Relaxed structures from a DFT study of gaseous Hf(tBu)Cl3; name: (tert-butyl)trichlorohafnium

They can include metastable forms and fragments. An ion may have rearranged or come apart. Learned potentials proposed many of the starting structures.

The neutral form of Hf(tBu)Cl3 (4 C, 3 Cl, 9 H and 1 Hf atoms, singlet), relaxed in ωB97X-D3(BJ):
17
pbc="F F F"
Hf -0.371 -1.426 1.288
C -1.103 1.179 -0.057
C 0.039 0.155 -0.14
C 1.381 0.797 0.241
C 0.109 -0.478 -1.538
H -2.08 0.733 -0.312
H -1.186 1.628 0.947
H -0.93 2.008 -0.77
H 1.356 1.244 1.249
H 2.212 0.072 0.211
H 1.635 1.608 -0.467
H 0.913 -1.23 -1.613
H -0.839 -0.966 -1.821
H 0.316 0.296 -2.301
Cl 1.41 -2.922 1.074
Cl -2.426 -2.328 0.642
Cl -0.437 -0.37 3.369

The cation of Hf(tBu)Cl3 (4 C, 3 Cl, 9 H and 1 Hf atoms, charge +1, doublet), relaxed in ωB97X-D3(BJ):
17
pbc="F F F"
Hf -0.604 -1.37 1.064
C -1.039 1.142 0.065
C 0.236 0.401 -0.264
C 1.547 0.96 0.177
C 0.186 -0.555 -1.432
H -1.947 0.501 0.163
H -0.95 1.776 0.956
H -1.299 1.782 -0.802
H 1.495 1.398 1.185
H 2.354 0.213 0.13
H 1.83 1.781 -0.514
H 1.127 -1.1 -1.582
H -0.657 -1.285 -1.411
H -0.035 0.029 -2.347
Cl 1.07 -2.923 0.997
Cl -2.62 -2.287 0.457
Cl -0.694 -0.462 3.158

The anion of Hf(tBu)Cl3 (4 C, 3 Cl, 9 H and 1 Hf atoms, charge -1, doublet), relaxed in ωB97X-D3(BJ):
17
pbc="F F F"
Hf -0.019 1.74 1.111
C 0.122 -1.419 0.784
C -0.004 -0.18 -0.112
C 1.225 -0.086 -1.029
C -1.269 -0.32 -0.967
H 0.133 -2.352 0.176
H 1.043 -1.403 1.387
H -0.728 -1.501 1.486
H 1.32 -0.986 -1.676
H 1.168 0.788 -1.702
H 2.163 -0.003 -0.452
H -1.248 -1.263 -1.559
H -1.384 0.516 -1.675
H -2.182 -0.349 -0.344
Cl -1.522 2.558 2.841
Cl 1.894 1.11 2.475
Cl -0.711 3.152 -0.743

The neutral form of Hf(tBu)Cl2 (4 C, 2 Cl, 9 H and 1 Hf atoms, doublet), relaxed in ωB97X-D3(BJ):
16
pbc="F F F"
Hf 1.834 -0.496 -0.444
C 0.094 1.477 -0.02
C -0.24 -0.019 -0.07
C -1.526 -0.352 -0.8
C -0.142 -0.602 1.345
H -0.071 1.969 -0.99
H -0.465 2.021 0.763
H 1.168 1.676 0.255
H -1.673 -1.442 -0.86
H -2.415 0.077 -0.297
H -1.508 0.037 -1.83
H -0.702 -0.015 2.095
H 0.907 -0.592 1.751
H -0.477 -1.65 1.382
Cl 2.413 -2.735 -0.027
Cl 2.802 0.647 -2.255

The cation of Hf(tBu)Cl2 (4 C, 2 Cl, 9 H and 1 Hf atoms, charge +1, singlet), relaxed in ωB97X-D3(BJ):
16
pbc="F F F"
Hf 0.271 1.462 1.193
C -0.16 -1.677 0.24
C -0.026 -0.194 -0.048
C -1.269 0.492 -0.641
C 1.205 0.222 -0.872
H -1.02 -1.869 0.898
H -0.307 -2.253 -0.69
H 0.744 -2.059 0.737
H -2.202 0.172 -0.157
H -1.249 1.623 -0.559
H -1.344 0.349 -1.731
H 1.44 1.33 -0.814
H 1.047 0.085 -1.953
H 2.121 -0.297 -0.558
Cl 2.233 1.097 2.302
Cl -1.484 1.518 2.653

The anion of Hf(tBu)Cl2 (4 C, 2 Cl, 9 H and 1 Hf atoms, charge -1, singlet), relaxed in ωB97X-D3(BJ):
16
pbc="F F F"
Hf 1.742 -0.885 -1.005
C 0.076 1.549 0.004
C -0.048 0.023 0.025
C -1.31 -0.409 -0.731
C -0.109 -0.48 1.471
H 0.159 1.941 -1.025
H -0.813 2.029 0.472
H 0.968 1.894 0.555
H -1.426 -1.507 -0.744
H -2.226 0.016 -0.262
H -1.293 -0.074 -1.784
H -1.004 -0.079 1.996
H 0.78 -0.172 2.047
H -0.162 -1.581 1.522
Cl 1.127 -2.197 -2.918
Cl 3.541 -0.068 0.376
